Relaxed structures: P-3m1 Ge2As2Te5(0001) on P63/mmc InSe(0001)

1 cell of Ge2As2Te5(0001) on 1 of InSe(0001), with [1-210] along [11-20]; the film is strained by −2.1% and −2.1% in the plane and +2.3% along its normal. The learned potential PET-MAD placed the film on the substrate, for up to three pairs of terminations. DFT then relaxed up to 6 Å on each side of the interface, with the rest of the substrate held and the rest of the film rigid, and the same atoms of each slab alone.

The interface (4 As, 4 Ge, 6 In, 6 Se and 10 Te atoms), relaxed in r2SCAN+rVV10:
30
Lattice="4.0256 0 0 -2.0128 3.4863 0 0 0 71.68" pbc="T T F"
Se 0.006 2.33 7.519
In 2.019 1.17 8.788
In 2.013 1.162 11.586
Se 0 2.324 12.854
Se 2.013 1.162 15.982
In 0 2.324 17.25
In 0 2.324 20.041
Se 2.013 1.162 21.309
Se 0 2.324 24.438
In 2.013 1.162 25.701
In 2.015 1.157 28.487
Se 0.003 2.32 29.758
Te 2.012 3.486 32.908
As 0.021 2.313 34.477
Te 2.009 1.162 36.356
Ge -1.996 3.475 38.1
Te 0.014 2.315 39.906
Ge 2.03 1.153 41.712
Te -1.999 3.479 43.449
As 0.017 2.318 45.346
Te 2.026 1.156 46.924
Te -1.999 3.474 50.159
As 0.017 2.311 51.737
Te 2.027 1.151 53.634
Ge -1.996 3.475 55.371
Te 0.014 2.315 57.176
Ge 2.03 1.153 58.983
Te -1.999 3.482 60.715
As 0.018 2.318 62.573
Te 2.026 1.156 64.179

The strained slab of P-3m1 Ge2As2Te5(0001) alone (4 As, 4 Ge and 10 Te atoms), relaxed in r2SCAN+rVV10:
18
Lattice="4.0256 0 0 -2.0128 3.4863 0 0 0 44.8" pbc="T T F"
Te 2.01 3.485 6.77
As 0.02 2.311 8.337
Te 2.004 1.162 10.217
Ge -2.003 3.476 11.96
Te 0.006 2.316 13.765
Ge 2.023 1.154 15.572
Te -2.006 3.479 17.308
As 0.01 2.319 19.205
Te 2.019 1.157 20.784
Te -2.006 3.474 24.018
As 0.009 2.312 25.596
Te 2.02 1.152 27.494
Ge -2.003 3.476 29.23
Te 0.006 2.316 31.036
Ge 2.023 1.154 32.842
Te -2.006 3.483 34.575
As 0.011 2.319 36.432
Te 2.019 1.156 38.038
